Relaxed crystal structures

AgCdAlTe3 (Cm), relaxed in r2SCAN:
{"group": "Cm", "cell": {"a": 14.907, "b": 4.453, "c": 6.459, "beta": 115.65}, "sites": [["Ag", "2a", 0, 0, 0], ["Cd", "2a", 0.3283, 0, 0.3247], ["Al", "2a", 0.6597, 0, 0.6408], ["Te", "2a", 0.1604, 0, 0.8816], ["Te", "2a", 0.5018, 0, 0.2562], ["Te", "2a", 0.824, 0, 0.5885]]}

AgAl3As2Te2 (P-4m2), relaxed in r2SCAN:
{"group": "P-4m2", "cell": {"a": 4.136, "c": 12.415}, "sites": [["Ag", "1a", 0, 0, 0], ["Al", "1d", 0, 0, 0.5], ["Al", "2f", 0.5, 0.5, 0.278], ["As", "2g", 0, 0.5, 0.389], ["Te", "2g", 0, 0.5, 0.8513]]}

AgAl3Sb2Te2 (P-4m2), relaxed in r2SCAN:
{"group": "P-4m2", "cell": {"a": 4.354, "c": 12.705}, "sites": [["Ag", "1a", 0, 0, 0], ["Al", "1d", 0, 0, 0.5], ["Al", "2f", 0.5, 0.5, 0.2576], ["Sb", "2g", 0, 0.5, 0.3783], ["Te", "2g", 0, 0.5, 0.8634]]}

AgCdAlTe3 (I-42d), relaxed in r2SCAN:
{"group": "I-42d", "cell": {"a": 6.431, "c": 37.305}, "sites": [["Cd", "4a", 0, 0, 0], ["Cd", "4b", 0, 0, 0.5], ["Ag", "8c", 0, 0, 0.1661], ["Al", "8c", 0, 0, 0.3355], ["Te", "8d", 0.2659, 0.25, 0.125], ["Te", "16e", 0.2611, 0.7651, 0.045]]}
